Relaxed structures from a DFT study of a free-standing (101) film of 5 cation layers cut from monoclinic (P21/c) Hf0.5Zr0.5O2; Hf and Zr in alternate planes, bare

They can include metastable forms, forms that only their symmetry keeps from distorting, and reference structures, such as a clean host or a free molecule. Many lattices were held, and may come from another functional. Learned potentials proposed many of the starting structures, and made any amorphous part.

A film (5 Hf, 20 O and 5 Zr atoms), relaxed in r2SCAN+rVV10:
30
Lattice="5.2088 0 0 0 7.9019 0 0 0 22" pbc="T T F"
O 4.483 6.425 7.022
O 1.539 1.443 7.262
O 3.829 3.262 7.593
Zr 5.108 4.757 7.872
Hf 0.407 7.882 7.875
O 1.573 6.24 8.112
Zr 2.607 2.284 8.778
O 3.967 0.462 9.052
O 1.172 3.66 9.196
O 4.298 5.314 9.62
O 1.317 0.446 9.719
Hf 2.774 6.676 9.682
O 3.993 2.68 10.507
O 1.573 5.709 10.977
Zr 4.936 0.976 11.07
Hf 0.224 4.145 11.113
O 3.551 7.354 11.474
O 1.195 2.473 11.7
O 0.933 7.861 12.529
O 3.882 4.665 12.551
Zr 2.305 6.362 12.879
O 4.01 1.498 13.085
O 1.224 4.52 13.179
Hf 2.528 2.822 13.423
Hf 0.096 0.385 14.237
O 3.773 6.77 14.289
Zr 4.82 5.028 14.362
O 1.321 1.876 14.653
O 1.082 6.574 14.739
O 3.557 3.684 14.978
